Relaxed structures from a DFT study of Al-Ca divacancy in Al4Ca (I4/mmm)

They can include metastable forms and reference structures, such as a clean host or a free molecule. Learned potentials proposed many of the starting structures, and made any amorphous part.

A periodic cell (Al99Ca24), relaxed in r2SCAN:
123
Lattice="0 0 -11.1918 10.8328 -10.8328 -5.5959 -10.8328 -10.8328 5.5959" pbc="T T T"
Al 8.666 -12.997 -15.508
Al 6.459 -12.994 -14.006
Al 8.666 -10.809 -13.996
Al 6.496 -8.632 -13.983
Al 6.505 -10.822 -12.464
Ca 0.006 -21.657 -11.191
Ca 4.342 -12.996 -11.179
Ca 8.666 -12.996 -11.19
Ca 4.364 -8.643 -11.197
Ca 0.01 -4.337 -11.193
Ca 0.095 -12.988 -11.126
Al -2.167 -10.883 -10.058
Al -2.167 -19.473 -9.933
Al 2.152 -15.157 -9.889
Al 2.159 -10.842 -9.901
Al 6.503 -10.828 -9.917
Al 10.829 -10.828 -9.917
Al -2.167 -6.523 -9.933
Al 2.183 -6.506 -9.926
Al -2.168 -17.222 -8.508
Al 0.003 -19.465 -8.387
Al 2.128 -17.338 -8.38
Al 4.329 -15.168 -8.384
Al -4.237 -15.097 -8.432
Al -0.098 -15.096 -8.432
Al -2.167 -13.015 -8.435
Al 6.476 -12.998 -8.385
Al -4.278 -10.917 -8.379
Al -0.056 -10.916 -8.379
Al 4.332 -10.829 -8.387
Al 8.666 -10.787 -8.375
Al -2.167 -8.734 -8.448
Al 2.166 -8.669 -8.396
Al 6.486 -8.648 -8.408
Al -4.34 -6.503 -8.403
Al 0.006 -6.503 -8.403
Al 4.366 -6.5 -8.407
Al -2.167 -4.351 -8.402
Al 2.157 -4.346 -8.392
Al 0.039 -2.161 -8.41
Al 2.062 -12.996 -8.316
Al -0.007 -21.655 -6.868
Al -4.253 -17.255 -6.887
Al -0.083 -17.255 -6.887
Al 4.313 -17.341 -6.867
Al 4.297 -12.998 -6.856
Al 8.665 -12.993 -6.873
Al -4.327 -8.684 -6.891
Al -0.008 -8.684 -6.891
Al 4.326 -8.663 -6.862
Al -4.328 -4.331 -6.869
Al -0.006 -4.331 -6.869
Al 4.302 -4.309 -6.852
Al -4.202 -13.059 -6.71
Al -0.132 -13.059 -6.709
Ca -2.168 -10.757 -5.658
Ca -2.167 -19.493 -5.605
Ca 2.135 -19.476 -5.601
Ca -6.432 -15.155 -5.588
Ca 2.097 -15.155 -5.588
Ca 6.488 -15.17 -5.597
Ca -6.44 -10.863 -5.606
Ca 2.105 -10.863 -5.606
Ca 6.493 -10.824 -5.595
Ca -6.498 -6.503 -5.589
Ca -2.167 -6.504 -5.603
Ca 2.164 -6.504 -5.589
Ca 2.156 -2.163 -5.582
Al -4.243 -17.302 -4.336
Al -0.091 -17.302 -4.337
Al 4.315 -17.339 -4.33
Al -8.557 -13 -4.301
Al 4.223 -13 -4.301
Al -8.659 -8.667 -4.328
Al -4.313 -8.672 -4.33
Al -0.022 -8.672 -4.329
Al 4.326 -8.667 -4.328
Al -4.331 -4.334 -4.321
Al -0.003 -4.334 -4.321
Al -3.64 -13.098 -4.099
Al -0.695 -13.098 -4.099
Al -6.286 -13.011 -2.882
Al 1.951 -13.011 -2.882
Al 0.012 -19.48 -2.812
Al 2.132 -17.332 -2.811
Al -4.395 -15.225 -2.757
Al 0.061 -15.225 -2.758
Al 4.341 -15.179 -2.796
Al -8.677 -10.824 -2.792
Al -4.373 -10.848 -2.828
Al 0.038 -10.848 -2.828
Al 4.343 -10.824 -2.792
Al -6.494 -8.682 -2.797
Al 2.16 -8.682 -2.797
Al -4.349 -6.505 -2.803
Al 0.014 -6.505 -2.803
Al 4.37 -6.506 -2.784
Al -2.167 -4.363 -2.78
Al 2.17 -4.335 -2.788
Al 0.021 -2.165 -2.789
Al -2.167 -17.112 -2.691
Al -2.167 -8.845 -2.74
Al -2.167 -14.453 -1.598
Al -2.168 -11.369 -1.485
Al -2.168 -19.395 -1.291
Al 2.196 -15.142 -1.256
Al -6.516 -10.868 -1.271
Al 2.181 -10.868 -1.272
Al -2.167 -6.588 -1.296
Al 2.185 -6.508 -1.271
Ca -4.332 -17.297 0
Ca -0.002 -17.297 0
Ca -4.324 -8.717 -0.015
Ca -0.01 -8.717 -0.016
Ca -4.429 -12.988 0.066
Al -2.167 -15.085 1.028
Al -6.486 -15.157 1.303
Al -6.494 -10.842 1.291
Al -8.666 -10.829 2.804
Al -6.501 -8.669 2.796
Al -6.397 -12.996 2.876
Al -8.632 -12.999 4.336
Al -8.661 -8.663 4.33

A periodic cell (Al99Ca24), relaxed in r2SCAN:
123
Lattice="0 0 -11.1918 10.8328 -10.8328 -5.5959 -10.8328 -10.8328 5.5959" pbc="T T T"
Al 8.665 -12.992 -15.516
Al 6.488 -12.988 -13.994
Al 8.665 -10.814 -13.992
Al 6.499 -8.621 -13.97
Al 6.483 -15.166 -12.47
Al 6.5 -10.816 -12.462
Ca 0.013 -17.346 -11.182
Ca 4.318 -17.33 -11.194
Ca 0.013 -12.986 -11.181
Ca 4.318 -13.001 -11.194
Ca 8.666 -12.993 -11.194
Ca 4.368 -8.63 -11.203
Al -2.167 -19.472 -9.913
Al 2.14 -15.165 -9.913
Al 6.492 -15.165 -9.92
Al -2.167 -10.858 -9.914
Al 2.168 -10.83 -9.922
Al 6.499 -10.807 -9.917
Al -2.167 -6.506 -9.92
Al 2.191 -6.5 -9.918
Al -2.168 -17.196 -8.506
Al -4.199 -15.166 -8.506
Al -0.136 -15.166 -8.505
Al -2.167 -13.134 -8.505
Al -0.001 -19.453 -8.374
Al 2.12 -17.331 -8.374
Al 4.314 -15.166 -8.396
Al 2.12 -12.999 -8.374
Al 6.487 -12.988 -8.398
Al -4.333 -10.879 -8.374
Al -0.001 -10.878 -8.374
Al 4.329 -10.831 -8.391
Al 8.665 -10.797 -8.386
Al -2.167 -8.685 -8.396
Al 2.167 -8.669 -8.392
Al 6.502 -8.61 -8.418
Al -4.345 -6.511 -8.398
Al 0.01 -6.511 -8.398
Al 4.389 -6.497 -8.419
Al -2.167 -4.333 -8.393
Al 2.201 -4.333 -8.386
Al 0.01 -2.155 -8.398
Al -0.002 -21.648 -6.867
Al 4.315 -17.332 -6.866
Al -4.247 -17.246 -6.864
Al -0.089 -17.245 -6.863
Al -4.246 -13.087 -6.864
Al -0.088 -13.086 -6.863
Al 4.315 -13 -6.866
Al 8.666 -12.983 -6.875
Al -4.333 -8.684 -6.867
Al -0.002 -8.683 -6.867
Al 4.334 -8.664 -6.869
Al 0.016 -4.333 -6.875
Ca -2.167 -19.463 -5.588
Ca 2.129 -19.463 -5.607
Ca -6.464 -15.166 -5.588
Ca 2.129 -15.166 -5.588
Ca 6.493 -15.165 -5.598
Ca -6.464 -10.869 -5.607
Ca -2.167 -10.868 -5.588
Ca 2.13 -10.868 -5.607
Ca 6.5 -10.818 -5.598
Ca -2.167 -6.505 -5.599
Ca 2.18 -6.498 -5.598
Ca 6.485 -6.513 -5.586
Al -0.001 -21.64 -4.322
Al 4.307 -17.332 -4.322
Al -4.209 -17.21 -4.308
Al -0.125 -17.209 -4.307
Al -4.21 -13.121 -4.307
Al -0.125 -13.122 -4.308
Al -8.642 -12.998 -4.322
Al 4.307 -12.998 -4.321
Al -8.664 -8.668 -4.326
Al -4.334 -8.69 -4.322
Al -0.001 -8.69 -4.322
Al 4.33 -8.668 -4.327
Al 0.006 -4.332 -4.324
Al -0.003 -19.443 -2.822
Al 2.11 -17.329 -2.822
Al 4.297 -15.165 -2.79
Al -6.445 -13.002 -2.823
Al 2.11 -13.003 -2.822
Al -4.331 -10.887 -2.823
Al -0.004 -10.888 -2.822
Al -8.666 -10.829 -2.796
Al 4.331 -10.829 -2.796
Al -6.503 -8.668 -2.796
Al -2.168 -8.702 -2.79
Al 2.169 -8.668 -2.795
Al -4.346 -6.51 -2.802
Al 0.011 -6.509 -2.802
Al 4.377 -6.499 -2.779
Al -2.167 -4.333 -2.796
Al 2.184 -4.333 -2.8
Al 0.011 -2.155 -2.802
Al -2.168 -17.14 -2.615
Al -4.146 -15.166 -2.618
Al -0.189 -15.165 -2.616
Al -2.167 -13.192 -2.615
Al 2.165 -19.498 -1.273
Al -2.167 -19.431 -1.273
Al -6.434 -15.166 -1.274
Al 2.099 -15.166 -1.273
Al -2.168 -10.9 -1.274
Al -6.499 -10.834 -1.273
Al 2.164 -10.834 -1.273
Al -2.167 -6.516 -1.279
Al 2.183 -6.499 -1.27
Ca -0.002 -21.65 -0.002
Ca -8.652 -13 -0.002
Ca -4.348 -12.985 0.009
Ca -4.332 -8.681 -0.002
Ca -0.003 -8.681 -0.002
Ca 0.005 -4.333 -0.003
Al -2.168 -15.165 0.845
Al -6.475 -15.165 1.278
Al -6.503 -10.83 1.269
Al -6.454 -12.999 2.818
Al -8.664 -10.831 2.8
Al -6.502 -8.669 2.8
Al -8.649 -13 4.325

A periodic cell (Al99Ca24), relaxed in r2SCAN:
123
Lattice="0 0 -11.1918 10.8328 -10.8328 -5.5959 -10.8328 -10.8328 5.5959" pbc="T T T"
Al 8.673 -12.979 -15.507
Al 6.51 -12.981 -13.988
Al 8.663 -10.789 -13.989
Al 6.538 -8.663 -13.996
Al 6.391 -15.158 -12.478
Al 6.494 -10.824 -12.452
Ca 0.001 -21.65 -11.175
Ca 4.266 -17.312 -11.192
Ca 4.274 -13.02 -11.175
Ca 8.661 -12.981 -11.185
Ca 0.001 -8.661 -11.178
Ca 4.332 -8.661 -11.191
Ca 0.001 -4.32 -11.186
Ca 0.001 -12.915 -11.121
Al -2.036 -15.216 -10.07
Al 2.038 -15.216 -10.07
Al -2.084 -19.411 -9.893
Al 2.086 -19.411 -9.893
Al 6.466 -15.155 -9.924
Al -2.159 -10.841 -9.89
Al 2.161 -10.841 -9.89
Al 6.495 -10.819 -9.918
Al -2.16 -6.487 -9.911
Al 2.162 -6.487 -9.911
Al -4.23 -15.153 -8.463
Al 4.232 -15.153 -8.463
Al -2.112 -13.073 -8.402
Al 2.113 -13.073 -8.402
Al 6.5 -12.986 -8.393
Al -4.332 -10.827 -8.384
Al 4.334 -10.826 -8.384
Al 8.655 -10.805 -8.371
Al -2.172 -8.66 -8.377
Al 2.174 -8.66 -8.377
Al 6.534 -8.657 -8.372
Al -4.324 -6.504 -8.388
Al 0.001 -6.508 -8.378
Al 4.325 -6.504 -8.388
Al -2.206 -4.318 -8.37
Al 2.207 -4.318 -8.37
Al 0.001 -2.133 -8.38
Al 0.001 -19.38 -8.273
Al -2.07 -17.254 -8.348
Al 2.071 -17.254 -8.348
Al 0.001 -15.172 -8.347
Al 0.001 -10.89 -8.333
Al -4.318 -17.314 -6.89
Al 4.32 -17.314 -6.89
Al -4.326 -12.999 -6.878
Al 4.327 -12.999 -6.878
Al 8.671 -12.985 -6.862
Al -4.349 -8.664 -6.854
Al 4.351 -8.664 -6.854
Al 0.001 -4.321 -6.867
Al 0.001 -21.631 -6.847
Al 0.001 -8.68 -6.847
Al 0.001 -13.04 -6.725
Al 0.001 -17.242 -6.618
Ca -2.261 -15.145 -5.655
Ca 2.263 -15.145 -5.655
Ca -2.163 -19.453 -5.588
Ca 2.165 -19.453 -5.588
Ca -6.508 -15.153 -5.601
Ca 6.51 -15.153 -5.601
Ca -2.155 -10.874 -5.573
Ca 2.157 -10.874 -5.573
Ca -6.53 -10.8 -5.583
Ca 6.532 -10.8 -5.583
Ca -2.177 -6.494 -5.587
Ca 2.178 -6.495 -5.587
Al 0.001 -21.552 -4.297
Al -4.363 -17.299 -4.332
Al -8.671 -12.979 -4.315
Al -4.347 -13.024 -4.316
Al 4.349 -13.024 -4.316
Al -4.351 -8.665 -4.317
Al 0.001 -8.745 -4.293
Al 4.353 -8.665 -4.317
Al 0.001 -4.317 -4.311
Al 0.001 -13.523 -4.108
Al 0.001 -16.612 -3.993
Al 0.001 -19.27 -2.897
Al -2.226 -17.382 -2.831
Al 2.228 -17.382 -2.831
Al -6.509 -12.981 -2.796
Al -2.203 -13.007 -2.76
Al 2.205 -13.007 -2.761
Al 0.001 -11.001 -2.849
Al -8.662 -10.789 -2.797
Al -4.326 -10.839 -2.791
Al 4.328 -10.838 -2.791
Al -6.537 -8.663 -2.805
Al -2.181 -8.663 -2.785
Al 2.182 -8.663 -2.785
Al -4.336 -6.492 -2.8
Al 0.001 -6.52 -2.808
Al 4.338 -6.492 -2.8
Al -2.188 -4.322 -2.798
Al 2.189 -4.322 -2.798
Al 0.001 -2.112 -2.808
Al -4.117 -15.167 -2.706
Al 4.119 -15.167 -2.706
Al -1.471 -15.256 -1.487
Al 1.473 -15.256 -1.488
Al -2.075 -19.459 -1.252
Al 2.077 -19.459 -1.252
Al -6.389 -15.158 -1.287
Al -6.492 -10.824 -1.26
Al -2.144 -10.83 -1.259
Al 2.146 -10.83 -1.259
Al -2.164 -6.492 -1.267
Al 2.165 -6.492 -1.267
Ca -4.264 -17.312 0
Ca -8.659 -12.981 0.007
Ca -4.272 -13.02 0.017
Ca -4.33 -8.661 0.001
Al -6.465 -15.155 1.268
Al -6.493 -10.819 1.274
Al -6.468 -6.466 1.264
Al -6.498 -12.986 2.799
Al -8.653 -10.805 2.82
Al -6.532 -8.657 2.819
Al -8.669 -12.985 4.329

A periodic cell (Al99Ca24), relaxed in r2SCAN:
123
Lattice="0 0 -11.1918 10.8328 -10.8328 -5.5959 -10.8328 -10.8328 5.5959" pbc="T T T"
Al 8.668 -12.986 -15.52
Al 6.499 -12.993 -13.996
Al 8.658 -10.801 -14.001
Al 6.525 -8.661 -13.992
Al 6.465 -15.167 -12.474
Al 6.495 -10.835 -12.459
Ca 4.305 -17.328 -11.192
Ca 0.004 -13.002 -11.183
Ca 4.297 -13.028 -11.194
Ca 8.662 -12.999 -11.196
Ca 4.345 -8.662 -11.206
Al 2.129 -19.461 -9.92
Al -2.126 -19.436 -9.917
Al 2.104 -15.207 -9.915
Al 6.487 -15.168 -9.925
Al -2.166 -10.873 -9.916
Al 2.169 -10.843 -9.923
Al 6.498 -10.832 -9.922
Al -2.167 -6.505 -9.923
Al 2.175 -6.5 -9.921
Al -2.156 -17.222 -8.452
Al -4.201 -15.159 -8.467
Al -0.111 -15.177 -8.451
Al -2.174 -13.132 -8.466
Al -0.004 -19.472 -8.368
Al 2.139 -17.329 -8.367
Al 4.303 -15.158 -8.404
Al 2.16 -13.024 -8.396
Al 6.491 -12.999 -8.4
Al -4.323 -10.855 -8.383
Al -0.002 -10.849 -8.393
Al 4.334 -10.833 -8.394
Al 8.662 -10.765 -8.374
Al -2.171 -8.686 -8.402
Al 2.171 -8.672 -8.395
Al 6.531 -8.658 -8.396
Al -4.34 -6.509 -8.398
Al 0.003 -6.505 -8.401
Al 4.355 -6.496 -8.407
Al -2.175 -4.33 -8.394
Al 2.201 -4.33 -8.386
Al 0.004 -2.155 -8.4
Al -0.002 -21.66 -6.866
Al -4.312 -17.309 -6.873
Al 4.327 -17.332 -6.866
Al -4.314 -13.021 -6.854
Al -0.024 -13.021 -6.872
Al 4.334 -12.995 -6.863
Al 8.665 -12.966 -6.878
Al -4.342 -8.674 -6.869
Al -0.002 -8.671 -6.87
Al 4.347 -8.664 -6.872
Al 0.013 -4.331 -6.877
Al -0.03 -17.304 -6.841
Ca -2.169 -19.479 -5.59
Ca 2.154 -19.488 -5.601
Ca -6.472 -15.165 -5.589
Ca -2.172 -15.161 -5.619
Ca 2.146 -15.164 -5.59
Ca 6.498 -15.162 -5.6
Ca -2.168 -10.861 -5.589
Ca -6.508 -10.825 -5.601
Ca 2.162 -10.845 -5.61
Ca 6.528 -10.797 -5.599
Ca -2.172 -6.499 -5.602
Ca 2.185 -6.495 -5.601
Ca 6.501 -6.505 -5.587
Al -0.001 -21.659 -4.325
Al -4.283 -17.297 -4.312
Al -0.061 -17.271 -4.298
Al 4.326 -17.331 -4.325
Al -0.035 -13.05 -4.312
Al -8.658 -12.991 -4.325
Al -4.286 -13.046 -4.294
Al 4.331 -12.998 -4.326
Al -4.341 -8.674 -4.325
Al 0 -8.675 -4.325
Al 4.343 -8.668 -4.327
Al 0.006 -4.333 -4.328
Al 0.002 -19.478 -2.823
Al 2.145 -17.336 -2.822
Al 4.263 -15.162 -2.777
Al -6.487 -12.998 -2.805
Al 2.158 -13.034 -2.799
Al -0.005 -10.855 -2.812
Al -8.657 -10.813 -2.799
Al -4.335 -10.845 -2.805
Al 4.333 -10.834 -2.798
Al -6.519 -8.676 -2.8
Al -2.17 -8.701 -2.79
Al 2.172 -8.673 -2.799
Al -4.345 -6.504 -2.805
Al 0.003 -6.503 -2.805
Al 4.348 -6.498 -2.797
Al -2.17 -4.326 -2.798
Al 2.186 -4.33 -2.805
Al 0.008 -2.161 -2.802
Al -2.177 -17.144 -2.67
Al -4.147 -15.177 -2.676
Al -0.192 -15.156 -2.668
Al -2.155 -13.184 -2.676
Al 2.127 -19.461 -1.264
Al -2.118 -19.369 -1.266
Al -6.419 -15.165 -1.281
Al 2.034 -15.218 -1.264
Al -2.169 -10.914 -1.281
Al -6.494 -10.84 -1.263
Al 2.163 -10.849 -1.277
Al -2.17 -6.514 -1.281
Al 2.169 -6.5 -1.275
Ca -0.005 -21.638 0
Ca -8.65 -13.003 -0.002
Ca -4.304 -13.029 0.01
Ca -4.33 -8.683 -0.002
Ca -0.006 -8.685 -0.006
Ca -0.002 -4.329 -0.006
Al -2.105 -15.229 0.907
Al -6.46 -15.166 1.276
Al -6.489 -10.843 1.274
Al -6.479 -13.009 2.809
Al -8.657 -10.811 2.806
Al -6.523 -8.675 2.806
Al -8.661 -12.992 4.324

A periodic cell (Al99Ca24), relaxed in r2SCAN:
123
Lattice="0 0 -11.1918 10.8328 -10.8328 -5.5959 -10.8328 -10.8328 5.5959" pbc="T T T"
Al 6.483 -13.003 -13.993
Al 8.662 -10.833 -13.992
Al 6.494 -8.644 -13.989
Al 6.467 -15.166 -12.46
Al 6.497 -10.821 -12.467
Al 2.177 -15.166 -12.141
Ca 0.007 -21.654 -11.192
Ca 4.328 -12.987 -11.201
Ca 8.647 -13 -11.186
Ca 0.006 -8.678 -11.192
Ca 4.345 -8.656 -11.192
Ca 0.003 -4.334 -11.189
Al -2.158 -19.503 -9.923
Al 2.168 -19.454 -9.925
Al -2.038 -15.166 -9.909
Al 6.381 -15.166 -9.898
Al 2.169 -10.877 -9.927
Al -2.158 -10.828 -9.923
Al 6.497 -10.815 -9.922
Al -2.172 -6.496 -9.92
Al 2.174 -6.511 -9.913
Al -2.171 -2.17 -9.92
Al 0.322 -15.166 -8.631
Al 4.053 -15.167 -8.553
Al 2.148 -17.239 -8.473
Al 2.15 -13.093 -8.476
Al 0.012 -19.439 -8.368
Al -2.171 -17.334 -8.405
Al -4.273 -15.167 -8.423
Al -2.169 -12.998 -8.405
Al 6.487 -12.988 -8.391
Al -4.338 -10.857 -8.393
Al 0.013 -10.893 -8.37
Al 4.328 -10.85 -8.386
Al 8.665 -10.829 -8.397
Al -2.17 -8.667 -8.395
Al 2.165 -8.691 -8.402
Al 6.491 -8.64 -8.399
Al -4.35 -6.497 -8.396
Al -0.004 -6.512 -8.386
Al 4.357 -6.512 -8.392
Al -2.187 -4.333 -8.383
Al 2.168 -4.333 -8.393
Al -0.004 -2.156 -8.386
Al -0.003 -21.636 -6.87
Al -4.301 -17.292 -6.863
Al 4.294 -17.274 -6.896
Al -0.023 -17.184 -6.895
Al -0.02 -13.148 -6.896
Al 4.294 -13.059 -6.897
Al -4.3 -13.042 -6.863
Al 8.66 -13.003 -6.87
Al -4.335 -8.68 -6.87
Al -0.002 -8.697 -6.87
Al 4.324 -8.683 -6.863
Al -0.007 -4.334 -6.865
Ca -2.155 -19.463 -5.588
Ca 2.141 -19.439 -5.609
Ca -6.493 -15.166 -5.592
Ca 2.171 -15.166 -5.572
Ca 6.476 -15.166 -5.61
Ca -2.154 -10.869 -5.589
Ca 2.141 -10.893 -5.609
Ca -6.487 -10.843 -5.596
Ca 6.489 -10.838 -5.588
Ca -6.504 -6.512 -5.605
Ca -2.186 -6.499 -5.591
Ca 2.167 -6.503 -5.591
Al 0.001 -21.645 -4.326
Al -4.295 -17.29 -4.328
Al -0.02 -17.254 -4.339
Al 4.31 -17.311 -4.332
Al -0.021 -13.077 -4.34
Al -8.658 -12.988 -4.317
Al -4.296 -13.04 -4.328
Al 4.31 -13.021 -4.333
Al -4.336 -8.683 -4.326
Al 0 -8.686 -4.326
Al 4.325 -8.679 -4.329
Al -0.022 -4.333 -4.314
Al 0.012 -19.452 -2.819
Al -2.152 -17.314 -2.79
Al 2.149 -17.231 -2.752
Al -4.311 -15.166 -2.773
Al 2.149 -13.102 -2.752
Al -6.476 -12.988 -2.796
Al -2.153 -13.02 -2.791
Al -4.343 -10.858 -2.803
Al 0.011 -10.88 -2.82
Al -8.668 -10.808 -2.806
Al 4.327 -10.85 -2.807
Al -6.505 -8.651 -2.79
Al -2.168 -8.672 -2.801
Al 2.165 -8.679 -2.794
Al -4.346 -6.51 -2.795
Al 0 -6.513 -2.795
Al 4.349 -6.516 -2.789
Al -2.217 -4.334 -2.814
Al 2.171 -4.334 -2.8
Al 0 -2.152 -2.796
Al 0.105 -15.166 -2.709
Al 4.226 -15.166 -2.745
Al -2.165 -19.497 -1.275
Al 2.169 -19.477 -1.28
Al -6.496 -15.167 -1.266
Al 2.168 -10.856 -1.282
Al -6.51 -10.818 -1.266
Al -2.165 -10.837 -1.275
Al -2.173 -6.498 -1.274
Al 2.171 -6.504 -1.269
Al -2.14 -15.167 -1.249
Ca -4.316 -17.326 0.005
Ca 0.005 -17.344 -0.012
Ca -8.666 -12.996 0.005
Ca -4.316 -13.007 0.005
Ca 0.005 -12.988 -0.012
Ca -4.343 -8.662 0.009
Al -6.475 -15.166 1.281
Al -6.508 -10.819 1.268
Al -6.482 -12.983 2.807
Al -8.667 -10.821 2.803
Al -6.505 -8.649 2.79
Al -8.661 -12.997 4.326

A periodic cell (Al99Ca24), relaxed in r2SCAN:
123
Lattice="0 0 -11.1918 10.8328 -10.8328 -5.5959 -10.8328 -10.8328 5.5959" pbc="T T T"
Al 8.66 -12.982 -15.527
Al 6.475 -12.988 -14.02
Al 8.654 -10.798 -14.004
Al 6.523 -8.652 -13.987
Al 6.426 -15.154 -12.485
Al 6.486 -10.835 -12.465
Ca 4.302 -13.027 -11.178
Ca 8.653 -12.996 -11.203
Ca 4.345 -8.663 -11.209
Al 2.051 -15.259 -10.233
Al -2.129 -19.433 -9.918
Al 2.129 -19.434 -9.918
Al 6.468 -15.165 -9.927
Al -2.173 -10.866 -9.926
Al 2.172 -10.867 -9.925
Al 6.501 -10.83 -9.921
Al -2.179 -6.503 -9.93
Al 2.178 -6.503 -9.931
Al -4.203 -15.197 -8.502
Al 4.197 -15.198 -8.503
Al -2.118 -13.136 -8.491
Al 2.116 -13.14 -8.494
Al 0 -19.455 -8.371
Al -2.134 -17.249 -8.417
Al 2.133 -17.249 -8.417
Al -0.002 -15.179 -8.448
Al 6.478 -13.005 -8.398
Al -0.001 -10.852 -8.403
Al -4.331 -10.838 -8.39
Al 4.331 -10.839 -8.39
Al 8.664 -10.743 -8.369
Al -2.176 -8.683 -8.407
Al 2.174 -8.683 -8.408
Al 6.546 -8.653 -8.387
Al -4.372 -6.491 -8.425
Al -0.001 -6.496 -8.415
Al 4.371 -6.492 -8.426
Al -2.196 -4.325 -8.398
Al 2.193 -4.325 -8.399
Al -0.001 -2.142 -8.406
Al -0.001 -21.646 -6.871
Al -4.297 -17.301 -6.851
Al -4.285 -13.041 -6.901
Al 0 -13.014 -6.874
Al 4.282 -13.042 -6.901
Al 8.66 -12.956 -6.884
Al -4.352 -8.655 -6.88
Al -0.001 -8.663 -6.884
Al 4.351 -8.656 -6.88
Al -0.001 -4.321 -6.887
Al -0.001 -17.3 -6.832
Al 4.295 -17.3 -6.849
Ca -2.157 -19.472 -5.598
Ca 2.156 -19.472 -5.597
Ca -6.483 -15.165 -5.588
Ca -2.124 -15.154 -5.59
Ca 2.122 -15.154 -5.588
Ca 6.481 -15.165 -5.588
Ca -6.519 -10.802 -5.62
Ca -2.173 -10.833 -5.614
Ca 2.172 -10.833 -5.615
Ca 6.518 -10.803 -5.619
Ca -6.501 -6.503 -5.598
Ca -2.184 -6.485 -5.615
Ca 2.183 -6.485 -5.615
Ca 6.499 -6.501 -5.599
Al 0 -21.651 -4.329
Al -4.23 -17.288 -4.284
Al -0.001 -17.264 -4.296
Al 4.228 -17.288 -4.282
Al -8.662 -12.982 -4.335
Al -4.273 -13.045 -4.326
Al 0 -12.965 -4.319
Al 4.271 -13.047 -4.325
Al -4.346 -8.663 -4.329
Al 0 -8.652 -4.34
Al 4.344 -8.663 -4.329
Al -0.001 -4.322 -4.338
Al -0.001 -19.463 -2.838
Al -0.001 -15.079 -2.768
Al -6.477 -12.987 -2.828
Al -8.655 -10.799 -2.812
Al -4.332 -10.845 -2.826
Al 0 -10.806 -2.809
Al 4.33 -10.845 -2.826
Al -6.525 -8.651 -2.794
Al -2.169 -8.696 -2.798
Al 2.168 -8.697 -2.798
Al -4.369 -6.492 -2.795
Al -0.001 -6.49 -2.813
Al 4.366 -6.492 -2.796
Al -2.181 -4.318 -2.807
Al 2.179 -4.319 -2.806
Al -0.001 -2.152 -2.814
Al -4.143 -15.156 -2.668
Al 4.14 -15.158 -2.665
Al -2.143 -13.183 -2.701
Al 2.141 -13.183 -2.7
Al -2.078 -17.039 -2.612
Al 2.075 -17.039 -2.611
Al -2.095 -19.324 -1.265
Al 2.093 -19.324 -1.264
Al -6.428 -15.154 -1.295
Al -2.177 -10.91 -1.292
Al 2.176 -10.91 -1.291
Al -6.488 -10.834 -1.273
Al -2.175 -6.507 -1.288
Al 2.174 -6.507 -1.288
Al -0.011 -16.347 -0.441
Ca 0 -21.611 -0.007
Ca -8.655 -12.996 -0.011
Ca -4.305 -13.026 0.013
Ca -0.001 -12.984 -0.021
Ca -4.346 -8.662 -0.016
Ca -0.001 -8.693 -0.017
Ca -0.001 -4.32 -0.015
Al -2.059 -15.254 0.964
Al -6.472 -15.164 1.263
Al -6.502 -10.83 1.271
Al -6.48 -13.005 2.794
Al -8.665 -10.743 2.823
Al -6.548 -8.653 2.805
Al -8.662 -12.956 4.308
